Relaxed structures from a DFT study of interstitial H in amorphous In-Ga-Zn oxide (In:Ga:Zn = 1:1:2)

They can include metastable forms and reference structures, such as a clean host or a free molecule. Learned potentials proposed many of the starting structures, and made any amorphous part.

A periodic cell (Ga18HIn18O90Zn36, charge -1), relaxed in r2SCAN:
163
Lattice="12.7859 0 0 0 12.7859 0 0 0 12.7859" pbc="T T T"
O 12.187 4.578 0.015
O 5.924 6.411 0.112
O 10.926 7.542 0.083
In 4.819 10.26 0.062
Ga 12.58 8.434 0.2
Zn 11.018 11.504 0.23
O 12.567 10.285 0.433
O 4.822 12.32 0.378
In 11.49 2.288 0.537
Zn 8.437 3.134 0.543
O 2.757 5.585 0.529
O 6.842 9.751 0.648
O 9.591 10.291 0.748
O 6.578 2.73 0.923
In 10.34 5.549 0.946
O 7.875 12.72 0.859
Zn 7.022 7.742 1.125
O 1.495 12.757 1.187
O 11.171 0.326 1.302
In 0.85 5.455 1.307
Zn 6.242 0.79 1.428
O 2.946 10.332 1.38
Ga 1.206 10.957 1.351
Ga 8.031 11.005 1.428
O 10.053 3.435 1.549
In 4.217 6.615 1.635
O 0.614 7.559 1.56
Zn 9.946 8.618 1.608
O 8.781 7.058 1.788
O 0.267 2.574 1.948
Zn 3.955 11.979 2.285
O 5.565 8.028 2.418
O 11.703 5.557 2.541
O 4.69 4.841 2.674
Zn 6.258 3.72 2.809
H 5.195 9.574 2.804
In 1.447 1.14 2.965
O 5.468 0.228 3.094
Ga 10.931 0.351 3.081
O 0.859 10.394 3.091
O 3.214 2.241 3.163
O 7.986 4.432 3.201
O 1.53 4.685 3.175
Zn 12.273 7.277 3.218
O 11.03 8.724 3.204
O 7.808 10.705 3.226
Zn 12.442 3.781 3.321
O 2.892 7.312 3.271
O 4.744 10.3 3.315
In 2.761 9.342 3.361
Zn 9.538 3.368 3.469
Ga 3.288 4.018 3.489
Zn 8.311 6.283 3.545
O 9.469 1.331 3.587
Ga 12.034 10.084 3.896
O 10.723 11.449 3.873
O 2.796 12.53 3.862
O 12.427 0.866 4.077
In 6.366 7.897 4.347
Ga 4.36 1.172 4.38
O 5.62 2.68 4.459
Zn 1.937 6.156 4.508
Ga 9.038 10.877 4.525
Zn 6.074 11.389 4.456
O 11.069 3.668 4.634
O 0.087 6.636 5.028
Ga 8.908 1.113 5.293
O 3.182 4.733 5.259
Zn 11.222 5.481 5.305
O 9.464 6.415 5.267
O 2.802 9.699 5.435
O 6.673 9.706 5.47
O 12.545 9.617 5.593
Zn 3.017 11.612 5.606
O 8.223 12.251 5.564
O 4.914 12.417 5.694
O 8.175 2.687 5.846
O 4.871 7.401 5.769
Ga 12.187 1.047 5.872
O 3.405 1.71 5.962
Ga 6.377 3.093 6.049
O 9.64 10.009 6.04
Zn 7.662 6.16 6.073
Zn 4.63 5.601 6.335
Zn 9.576 8.101 6.255
O 10.412 1.35 6.453
Ga 3.659 8.541 6.545
O 6.442 4.849 6.611
O 0.577 2.188 6.734
In 0.334 7.932 6.702
Zn 9.627 3.433 6.801
O 12.695 12.377 6.829
In 2.618 3.376 6.861
In 11.607 10.652 7.091
O 10.978 4.688 7.177
O 2.296 7.453 7.15
Ga 6.528 9.164 7.21
Zn 8.517 11.312 7.276
O 7.754 7.714 7.394
O 11.119 7.857 7.377
In 4.386 0.605 7.536
O 5.801 2.239 7.611
O 1.138 4.659 7.631
O 2.658 11.926 7.59
Zn 1.296 0.664 7.925
O 4.79 9.217 7.851
O 3.931 4.862 8.039
In 12.388 3.399 8.165
O 7.316 10.345 8.4
O 10.222 11.518 8.359
In 9.995 0.826 8.516
O 0.347 9.851 8.472
O 7.952 0.241 8.615
O 2.851 1.969 8.561
O 9.141 2.797 8.689
In 11.116 6.185 8.657
In 2.212 6.009 8.766
O 0.24 7.024 8.994
Ga 1.739 11.023 8.975
O 11.814 1.565 9.116
In 7.132 2.111 9.177
Zn 5.433 4.819 9.294
Zn 7.819 7.292 9.286
O 5.155 12.389 9.281
Zn 4.554 10.374 9.372
Ga 6.931 11.715 9.64
O 9.42 6.167 9.803
Ga 12.591 8.654 9.808
O 1.06 12.547 9.766
O 11.516 4.348 9.877
O 6.201 6.448 9.972
O 2.807 10.082 10.091
Ga 3.088 2.708 10.209
O 10.858 9.046 10.23
Zn 10.113 10.824 10.217
O 7.157 3.897 10.336
O 3.22 6.747 10.413
Ga 12.379 0.521 10.537
In 9.432 3.969 10.483
O 1.856 4.095 10.452
O 4.508 3.805 10.826
O 5.807 10.47 10.881
O 8.354 11.474 10.895
O 6.604 1.217 11.072
Zn 0.114 3.915 11.18
Zn 5.051 7.274 11.245
Zn 9.9 7.674 11.23
O 8.023 7.998 11.187
Zn 2.574 8.476 11.196
O 11.077 12.229 11.186
Zn 4.874 0.237 11.302
O 3.287 1.372 11.439
O 0.686 8.373 11.387
Zn 3.171 5.14 11.567
Zn 7.323 5.906 11.636
Zn 7.569 9.785 11.582
O 0.133 1.827 11.767
O 9.528 2.182 11.844
Zn 8.425 0.506 11.879
Zn 6.014 3.035 11.85
O 8.861 4.947 12.321
O 4.062 8.411 12.43
Zn 1.8 0.992 12.456

A periodic cell (Ga18HIn18O90Zn36, charge -1), relaxed in HSE06:
163
Lattice="12.7859 0 0 0 12.7859 0 0 0 12.7859" pbc="T T T"
O 12.218 4.6 0.027
O 5.917 6.431 0.127
O 10.933 7.546 0.071
In 4.826 10.27 0.06
Ga 12.584 8.44 0.186
Zn 11.029 11.496 0.24
O 4.815 12.311 0.379
Zn 8.447 3.146 0.541
O 2.775 5.609 0.532
O 12.58 10.281 0.453
In 11.491 2.266 0.554
O 6.838 9.758 0.65
O 9.592 10.29 0.758
O 6.586 2.723 0.915
In 10.368 5.548 0.923
O 7.868 12.707 0.859
Zn 7.014 7.757 1.148
O 1.504 12.747 1.202
O 11.169 0.32 1.317
In 0.87 5.483 1.298
Zn 6.24 0.783 1.429
O 2.95 10.326 1.394
Ga 1.215 10.949 1.371
Ga 8.036 11.001 1.434
O 10.076 3.441 1.532
O 0.61 7.561 1.543
Zn 9.956 8.614 1.609
In 4.229 6.592 1.665
O 8.782 7.062 1.779
O 0.259 2.547 1.956
Zn 3.951 11.979 2.291
O 5.555 8.019 2.438
O 11.704 5.569 2.522
O 4.682 4.824 2.688
Zn 6.259 3.709 2.814
H 5.197 9.569 2.811
In 1.446 1.132 2.969
O 5.458 0.231 3.096
Ga 10.947 0.35 3.095
O 1.534 4.69 3.15
O 0.869 10.376 3.104
O 3.197 2.238 3.18
O 7.99 4.424 3.184
Zn 12.273 7.278 3.207
O 11.043 8.732 3.203
O 7.828 10.71 3.232
Zn 12.44 3.8 3.291
O 2.884 7.318 3.257
O 4.747 10.295 3.311
In 2.776 9.339 3.363
Zn 9.548 3.368 3.456
Ga 3.277 4.009 3.498
Zn 8.329 6.273 3.533
O 9.489 1.331 3.594
Ga 12.042 10.083 3.904
O 10.739 11.45 3.883
O 2.79 12.537 3.868
O 12.439 0.865 4.089
Ga 4.353 1.171 4.387
In 6.349 7.891 4.362
O 5.62 2.668 4.464
Zn 1.935 6.152 4.492
Ga 9.053 10.885 4.529
Zn 6.064 11.388 4.456
O 11.079 3.681 4.617
O 0.09 6.637 5.022
Ga 8.921 1.119 5.292
O 3.159 4.723 5.263
Zn 11.212 5.481 5.317
O 9.455 6.41 5.269
O 2.818 9.7 5.426
O 6.653 9.7 5.469
O 12.534 9.617 5.606
Zn 3.014 11.614 5.609
O 8.25 12.257 5.567
O 4.908 12.431 5.694
O 8.181 2.683 5.844
O 4.837 7.395 5.757
Ga 12.196 1.063 5.878
O 3.409 1.727 5.976
Ga 6.384 3.084 6.046
O 9.649 10.008 6.04
Zn 7.641 6.177 6.065
Zn 4.628 5.59 6.322
Zn 9.573 8.098 6.266
O 10.421 1.359 6.453
Ga 3.652 8.542 6.549
O 6.436 4.841 6.585
In 0.315 7.928 6.689
O 0.574 2.197 6.753
Zn 9.626 3.427 6.816
O 12.7 12.389 6.82
In 2.627 3.383 6.883
In 11.619 10.678 7.085
O 10.991 4.672 7.189
O 2.268 7.482 7.164
Ga 6.524 9.172 7.209
Zn 8.529 11.31 7.276
O 7.742 7.721 7.399
O 11.124 7.803 7.365
In 4.391 0.617 7.527
O 5.82 2.23 7.608
O 2.654 11.936 7.587
O 1.152 4.639 7.678
O 4.791 9.206 7.849
Zn 1.312 0.675 7.923
O 3.925 4.879 8.039
In 12.389 3.396 8.18
O 10.236 11.536 8.344
O 7.304 10.363 8.386
In 9.996 0.836 8.502
O 0.328 9.863 8.47
O 7.97 0.249 8.623
O 2.868 1.975 8.568
O 9.138 2.794 8.693
In 11.122 6.164 8.664
In 2.213 6.031 8.753
O 0.228 7.016 9.008
Ga 1.723 11.033 8.96
O 11.799 1.569 9.125
In 7.135 2.102 9.173
O 5.161 12.394 9.248
Zn 5.415 4.816 9.319
Zn 7.815 7.267 9.285
Zn 4.554 10.394 9.355
Ga 6.934 11.728 9.632
O 9.427 6.16 9.797
Ga 12.581 8.655 9.794
O 1.046 12.552 9.753
O 11.502 4.333 9.883
O 6.206 6.43 9.995
O 2.803 10.089 10.05
Ga 3.085 2.692 10.224
O 10.85 9.045 10.205
Zn 10.119 10.834 10.202
O 7.161 3.867 10.334
O 3.203 6.736 10.411
Ga 12.369 0.517 10.533
In 9.415 3.961 10.484
O 1.848 4.055 10.493
O 4.501 3.79 10.834
O 5.802 10.517 10.877
O 8.356 11.469 10.882
O 6.594 1.197 11.052
Zn 0.095 3.9 11.19
Zn 9.899 7.687 11.218
O 8.022 8.005 11.181
Zn 2.571 8.492 11.164
O 11.096 12.208 11.192
Zn 4.867 0.217 11.293
Zn 5.04 7.264 11.253
O 3.276 1.347 11.439
O 0.681 8.406 11.372
Zn 3.148 5.128 11.567
Zn 7.549 9.793 11.575
Zn 7.343 5.954 11.668
O 0.11 1.808 11.782
O 9.514 2.183 11.839
Zn 6.018 3.016 11.84
Zn 8.404 0.502 11.878
O 8.878 4.958 12.314
O 4.066 8.458 12.38
Zn 1.787 0.99 12.467
